Relaxed surfaces of BeGeAl2As4 (I-42m)

Miller indices refer to the conventional cell with roughly a = 5.5 Å, c = 11.2 Å. A slab's termination, or an adsorbate's site, needn't be the most stable one. Unless it was free, the lattice is the bulk crystal's, which may come from another functional.

A (110) slab (6 Al, 12 As, 3 Be and 3 Ge atoms), relaxed in r2SCAN with the first 8 atoms held:
24
Lattice="6.8142 0 0 -2.3069 6.4118 0 0 0 23.8152" pbc="T T F"
Ge 0 0 10.879
As 0.094 2.449 10.879
Be 2.254 3.206 10.879
As 2.234 5.495 10.879
As 3.343 2.44 12.74
Al 3.407 0 12.838
Al -1.153 3.206 12.838
As -1.217 5.646 12.936
As -0.084 2.362 6.751
As 2.256 5.691 6.751
Be 6.521 0.206 7.442
Ge 1.953 3.417 7.419
Al -1.107 3.189 8.844
As -1.2 5.634 8.843
Al 1.132 6.374 8.844
As 3.4 2.4 9.04
As -0.014 2.26 14.818
Ge 2.244 3.213 14.804
As 2.376 5.66 14.818
Be -2.244 6.368 14.887
Al 3.039 0.164 16.327
Al 5.382 3.497 16.327
As 3.239 2.513 16.917
As -1.391 5.768 16.957

A (102) slab (12 Al, 24 As, 6 Be and 6 Ge atoms), relaxed in r2SCAN:
48
Lattice="5.542 0 0 0 15.7214 0 0 0 23.931" pbc="T T F"
As 1.378 3.882 6.82
As 1.436 11.665 6.793
As 1.209 0.001 6.899
As 1.286 7.964 6.863
Ge 2.478 1.873 7.544
Al 2.47 5.974 7.505
Be 2.461 9.805 7.475
Al 2.45 13.694 7.483
Al 0.151 11.775 8.844
Al 0.079 3.939 8.944
As 4.164 9.848 8.913
Ge 0.094 7.894 8.979
As 4.335 13.841 9.001
Be 0.096 15.696 8.989
As 4.338 1.85 9.059
As 4.203 5.906 9.155
As 1.419 0.001 10.867
As 1.517 4.035 10.942
Al 2.846 1.985 11.034
Be 2.848 5.905 11.02
As 1.535 7.784 10.983
Al 2.854 9.852 10.99
As 1.354 11.794 11.023
Ge 2.862 13.731 10.993
Al 0.075 0.015 12.897
Ge 0.091 3.99 12.938
As 4.125 5.927 12.908
Al 0.083 7.869 12.941
As 4.306 9.938 12.948
Be 0.077 11.816 12.911
As 4.288 13.686 12.989
As 4.19 1.998 13.064
As 1.433 11.815 14.776
As 1.567 0.15 14.872
Be 2.867 2.025 14.942
As 1.564 3.88 14.93
As 1.393 7.873 15.018
Ge 2.865 9.827 14.952
Al 2.85 13.782 14.987
Al 2.922 5.946 15.087
Ge 5.249 0.127 16.387
Al 5.221 4.027 16.448
Al 5.241 11.747 16.426
Be 5.232 7.917 16.456
As 3.98 1.999 17.032
As 4.207 6.057 17.137
As 4.057 9.757 17.068
As 4.149 13.839 17.111

A (211) slab (10 Al, 20 As, 5 Be and 5 Ge atoms), relaxed in r2SCAN with the first 15 atoms held:
40
Lattice="6.8142 0 0 0.0533 10.3855 0 0 0 25.7922" pbc="T T F"
As 2.4 2.191 10.875
Al 3.46 8.167 11.194
As 1.143 8.84 11.574
Ge 2.307 4.459 11.799
As 0.034 5.309 12.145
Al 1.153 0.751 12.404
As 5.65 1.497 12.602
Be 0.053 7.428 13.008
As 4.707 8.129 13.294
Al 5.714 3.72 13.613
As 3.397 4.392 13.993
Ge 4.561 0.012 14.218
As 2.287 0.861 14.564
Al 3.46 6.689 14.823
As 1.143 7.435 15.021
As 2.129 3.908 7.153
As 1.014 10.337 7.587
Ge 3.919 2.539 7.736
Al 3.274 0.12 8.046
As 0.05 6.674 8.178
Be 1.991 5.669 8.524
Al 1.126 2.187 8.678
As 5.699 2.967 9.271
Ge 0.19 8.803 9.317
As 4.733 9.707 9.783
Al 5.799 5.322 9.908
As 3.428 5.947 10.193
Be 4.587 1.475 10.637
Be 2.366 2.954 15.514
As 0.182 3.67 15.784
Al 1.262 9.594 16.158
As 5.668 10.354 16.449
Ge 0.202 5.994 16.661
Al 5.261 2.365 16.885
As 4.744 6.756 16.978
Be 4.233 8.849 17.369
As 3.12 2.853 17.73
Al 3.176 5.224 17.931
As 2.265 9.014 18.319
As 1.393 6.678 18.734

A (103) slab (16 Al, 32 As, 8 Be and 8 Ge atoms), relaxed in r2SCAN:
64
Lattice="5.542 0 0 0 20.0182 0 0 0 26.2666" pbc="T T F"
As 4.175 5.066 7.047
Ge 4.964 2.757 7.36
As 2.169 14.29 7.656
As 3.898 9.097 7.905
As 1.388 18.724 7.931
Al 5.138 7.015 8.099
Al 2.624 16.629 8.32
As 1.542 2.546 8.66
Be 2.524 0.459 8.77
Be 4.986 10.791 8.825
As 4.045 12.933 8.897
Al 2.787 4.658 9.033
Al 0.299 14.529 9.379
As 1.345 6.581 9.682
As 4.39 16.468 9.912
Ge 2.703 8.607 9.965
Ge 0.179 18.477 10.03
As 4.205 0.396 10.253
As 1.216 10.587 10.313
Al 0.071 2.376 10.664
Al 2.793 12.413 10.936
As 4.231 4.397 11.023
Be 5.515 6.23 11.491
As 1.512 14.379 11.465
Be 2.919 16.174 11.72
As 4.188 8.09 11.903
As 1.615 18.043 11.993
Al 2.921 0.053 12.331
Al 5.539 10.069 12.395
As 1.396 1.951 12.675
Ge 2.794 3.936 12.947
As 4.086 11.942 12.955
As 1.315 5.883 13.312
Ge 0.023 13.889 13.319
As 4.167 15.875 13.592
Al 2.768 7.757 13.871
Al 0.15 17.772 13.936
As 4.386 19.801 14.274
As 1.417 9.736 14.363
Be 0.148 1.652 14.547
As 4.283 3.447 14.801
Be 2.744 11.595 14.776
As 1.46 13.428 15.244
Al 0.022 5.413 15.331
Al 2.842 15.45 15.603
As 3.987 7.238 15.954
As 1.434 17.43 16.014
Ge 2.95 19.367 16.237
Ge 5.474 9.218 16.302
As 1.619 1.357 16.354
As 4.116 11.244 16.585
Al 3.07 3.297 16.888
Al 0.017 13.167 17.234
As 1.274 4.893 17.37
Be 2.215 7.035 17.442
Be 5.295 17.366 17.496
As 4.313 15.279 17.606
Al 5.395 1.197 17.947
Al 2.367 10.811 18.167
As 4.159 19.119 18.336
As 1.127 8.728 18.361
As 4.94 3.535 18.61
Ge 2.193 15.068 18.907
As 1.404 12.76 19.22
